Relaxed structures from a DFT study of PH3 adsorbed on amorphous HfO2 with 6.7 F per nm²

They can include metastable forms and reference structures, such as a clean host or a free molecule. Learned potentials proposed many of the starting structures, and made any amorphous part.

A slab (F8H9Hf28O55P), relaxed in r2SCAN+rVV10 with the first 49 atoms held:
101
Lattice="11.0452 0 0 -0.3012 10.8186 0 0 0 30" pbc="T T F"
H 3.936 6.808 5
O 4.146 7.473 5.655
H 0.503 1.544 6.021
H 2.618 3.776 6.006
O 1.034 0.885 6.479
O 1.971 3.436 6.627
H 6.892 8.544 6.691
O 1.544 9.102 6.869
O 9.528 8.735 7.066
Hf 3.057 7.979 7.209
H 4.377 10.627 7.22
O 2.018 6.307 7.3
O 4.565 9.685 7.311
O 6.901 8.257 7.61
Hf -0.088 9.996 7.559
O 10.165 4.413 7.75
Hf 2.333 1.742 7.914
O 4.261 1.958 7.916
Hf 1.026 4.792 7.981
H 6.879 6.044 7.958
O 9.872 0.572 8.287
O 6.962 5.309 8.578
O 7.571 2.533 8.751
Hf 8.725 8.243 8.782
O 1.72 0.124 8.932
Hf 5.617 9.168 9.042
O 1.548 3.061 9.13
Hf 8.717 4.309 9.109
O 3.958 7.954 9.117
Hf 5.618 2.347 9.356
O 9.403 6.454 9.389
O 10.53 9.066 9.431
O 5.564 0.263 9.567
Hf 8.797 1.012 9.78
O 7.66 9.826 9.836
O 0.983 5.385 9.872
O 5.046 4.194 9.951
O 6.887 7.56 9.973
O 9.74 2.813 10.215
Hf 6.206 5.764 10.69
O 1.466 8.172 10.661
Hf 0.733 10.249 10.7
Hf -0.152 6.857 10.828
Hf 0.517 3.438 10.92
O 7.726 4.499 10.956
O 4.279 2.079 11.061
O 6.846 1.814 11.203
Hf 3.387 7.977 11.179
O 5.192 9.052 11.168
O 9.955 0.185 11.264
O 0.985 1.502 11.349
O 4.185 6.148 11.361
O 10.291 5.047 11.609
O 2.785 10.201 11.585
Hf 5.148 0.307 11.656
Hf 7.387 8.712 11.736
Hf 4.025 3.967 11.797
O 9.412 8.122 11.804
O 2.04 4.126 12.178
O 6.86 6.84 12.39
O 6.683 10.444 12.52
Hf 7.375 3.161 12.628
O 5.767 4.375 12.656
O 0.429 9.902 12.723
O 0.397 6.864 12.93
Hf 10.748 1.076 12.99
O -0.044 3.158 13.241
O 2.966 8.102 13.233
O 8.814 1.792 13.327
O 3.769 2.777 13.528
O 4.45 0.136 13.581
Hf 10.284 5.134 13.591
O 8.295 4.743 13.759
Hf 10.138 8.615 13.754
Hf 2.226 10.12 13.762
O 7.899 8.68 13.896
O 1.541 1.204 14.025
O 6.432 1.842 14.117
Hf 1.9 3.336 14.119
Hf 7.859 0.184 14.187
Hf 7.502 6.622 14.244
O 9.573 10.52 14.342
O 3.294 5.231 14.371
Hf 1.891 6.871 14.399
O 9.49 6.827 14.619
F 5.478 7.183 14.725
O 0.83 5.04 14.845
Hf 4.588 1.664 14.916
O 0.951 8.63 14.866
F 3.301 0.025 15.64
F 5.219 3.66 15.647
Hf 4.625 5.59 15.756
F 2.84 2.722 15.873
F 6.778 5.668 15.948
F 6.733 10.697 15.938
F 3.159 7.116 16.059
P 5.292 1.405 17.643
F 4.253 5.301 17.601
H 6.556 1.862 18.056
H 5.293 0.141 18.258
H 4.494 2.114 18.564

A slab (F8H9Hf28O55P), relaxed in r2SCAN+rVV10 with the first 49 atoms held:
101
Lattice="11.0452 0 0 -0.3012 10.8186 0 0 0 30" pbc="T T F"
H 3.936 6.808 5
O 4.146 7.473 5.655
H 0.503 1.544 6.021
H 2.618 3.776 6.006
O 1.034 0.885 6.479
O 1.971 3.436 6.627
H 6.892 8.544 6.691
O 1.544 9.102 6.869
O 9.528 8.735 7.066
Hf 3.057 7.979 7.209
H 4.377 10.627 7.22
O 2.018 6.307 7.3
O 4.565 9.685 7.311
O 6.901 8.257 7.61
Hf -0.088 9.996 7.559
O 10.165 4.413 7.75
Hf 2.333 1.742 7.914
O 4.261 1.958 7.916
Hf 1.026 4.792 7.981
H 6.879 6.044 7.958
O 9.872 0.572 8.287
O 6.962 5.309 8.578
O 7.571 2.533 8.751
Hf 8.725 8.243 8.782
O 1.72 0.124 8.932
Hf 5.617 9.168 9.042
O 1.548 3.061 9.13
Hf 8.717 4.309 9.109
O 3.958 7.954 9.117
Hf 5.618 2.347 9.356
O 9.403 6.454 9.389
O 10.53 9.066 9.431
O 5.564 0.263 9.567
Hf 8.797 1.012 9.78
O 7.66 9.826 9.836
O 0.983 5.385 9.872
O 5.046 4.194 9.951
O 6.887 7.56 9.973
O 9.74 2.813 10.215
Hf 6.206 5.764 10.69
O 1.466 8.172 10.661
Hf 0.733 10.249 10.7
Hf -0.152 6.857 10.828
Hf 0.517 3.438 10.92
O 7.726 4.499 10.956
O 4.279 2.079 11.061
O 6.846 1.814 11.203
Hf 3.387 7.977 11.179
O 5.192 9.052 11.168
O 9.954 0.185 11.264
O 0.985 1.502 11.348
O 4.185 6.148 11.361
O 10.291 5.047 11.609
O 2.785 10.201 11.585
Hf 5.148 0.307 11.656
Hf 7.387 8.712 11.736
Hf 4.025 3.967 11.798
O 9.412 8.122 11.804
O 2.04 4.126 12.178
O 6.86 6.84 12.39
O 6.683 10.444 12.52
Hf 7.375 3.161 12.628
O 5.766 4.374 12.656
O 0.429 9.902 12.723
O 0.397 6.864 12.93
Hf 10.748 1.076 12.99
O -0.044 3.158 13.241
O 2.966 8.102 13.233
O 8.814 1.792 13.327
O 3.769 2.778 13.529
O 4.45 0.136 13.581
Hf 10.284 5.134 13.591
O 8.295 4.743 13.759
Hf 10.138 8.615 13.753
Hf 2.226 10.12 13.762
O 7.899 8.68 13.896
O 1.541 1.204 14.025
O 6.432 1.842 14.118
Hf 1.9 3.336 14.119
Hf 7.86 0.184 14.187
Hf 7.501 6.622 14.244
O 9.573 10.52 14.342
O 3.294 5.231 14.372
Hf 1.891 6.871 14.399
O 9.49 6.827 14.619
F 5.479 7.182 14.726
O 0.83 5.04 14.845
Hf 4.588 1.663 14.916
O 0.951 8.629 14.865
F 3.3 0.024 15.64
F 5.218 3.659 15.65
Hf 4.625 5.59 15.757
F 2.839 2.72 15.873
F 6.778 5.667 15.948
F 6.736 10.695 15.938
F 3.159 7.116 16.058
P 5.29 1.384 17.642
F 4.254 5.304 17.602
H 6.55 1.841 18.067
H 5.295 0.11 18.235
H 4.485 2.074 18.57

A slab (F8H9Hf28O55P), relaxed in r2SCAN+rVV10 with the first 49 atoms held:
101
Lattice="11.0452 0 0 -0.3012 10.8186 0 0 0 30" pbc="T T F"
H 3.936 6.808 5
O 4.146 7.473 5.655
H 0.503 1.544 6.021
H 2.618 3.776 6.006
O 1.034 0.885 6.479
O 1.971 3.436 6.627
H 6.892 8.544 6.691
O 1.544 9.102 6.869
O 9.528 8.735 7.066
Hf 3.057 7.979 7.209
H 4.377 10.627 7.22
O 2.018 6.307 7.3
O 4.565 9.685 7.311
O 6.901 8.257 7.61
Hf -0.088 9.996 7.559
O 10.165 4.413 7.75
Hf 2.333 1.742 7.914
O 4.261 1.958 7.916
Hf 1.026 4.792 7.981
H 6.879 6.044 7.958
O 9.872 0.572 8.287
O 6.962 5.309 8.578
O 7.571 2.533 8.751
Hf 8.725 8.243 8.782
O 1.72 0.124 8.932
Hf 5.617 9.168 9.042
O 1.548 3.061 9.13
Hf 8.717 4.309 9.109
O 3.958 7.954 9.117
Hf 5.618 2.347 9.356
O 9.403 6.454 9.389
O 10.53 9.066 9.431
O 5.564 0.263 9.567
Hf 8.797 1.012 9.78
O 7.66 9.826 9.836
O 0.983 5.385 9.872
O 5.046 4.194 9.951
O 6.887 7.56 9.973
O 9.74 2.813 10.215
Hf 6.206 5.764 10.69
O 1.466 8.172 10.661
Hf 0.733 10.249 10.7
Hf -0.152 6.857 10.828
Hf 0.517 3.438 10.92
O 7.726 4.499 10.956
O 4.279 2.079 11.061
O 6.846 1.814 11.203
Hf 3.387 7.977 11.179
O 5.192 9.052 11.168
O 9.958 0.182 11.254
O 0.981 1.499 11.356
O 4.181 6.146 11.36
O 10.296 5.04 11.61
O 2.762 10.183 11.581
Hf 5.181 0.324 11.654
Hf 4.036 3.958 11.815
O 9.401 8.119 11.825
Hf 7.383 8.717 11.761
O 2.048 4.099 12.189
O 6.863 6.837 12.39
Hf 7.387 3.188 12.598
O 6.699 10.458 12.567
O 5.776 4.408 12.655
O 0.406 9.887 12.731
O 0.405 6.848 12.933
Hf 10.732 1.055 12.987
O 2.975 8.083 13.239
O 8.798 1.78 13.291
O -0.045 3.138 13.257
O 4.416 0.137 13.532
O 3.799 2.735 13.54
Hf 10.306 5.124 13.595
Hf 2.219 10.102 13.747
O 8.321 4.716 13.765
Hf 10.116 8.604 13.774
O 7.867 8.637 13.943
O 1.526 1.174 14.033
O 6.409 1.937 13.992
Hf 1.921 3.293 14.123
Hf 7.795 0.294 14.25
Hf 7.493 6.591 14.243
O 9.509 10.51 14.338
O 3.314 5.156 14.387
Hf 1.907 6.851 14.407
O 9.49 6.802 14.626
O 0.851 5.013 14.85
F 5.482 7.103 14.781
Hf 4.624 1.588 14.917
O 0.949 8.598 14.869
F 3.032 10.818 15.634
F 6.249 0.142 15.672
F 5.219 3.498 15.817
Hf 4.637 5.481 15.784
F 2.87 2.624 15.869
F 6.786 5.533 15.919
F 3.178 7.042 16.058
H 10.007 2.527 16.359
P 8.701 1.997 16.46
H 8.005 3.223 16.531
F 4.246 5.28 17.629
H 8.734 1.718 17.844
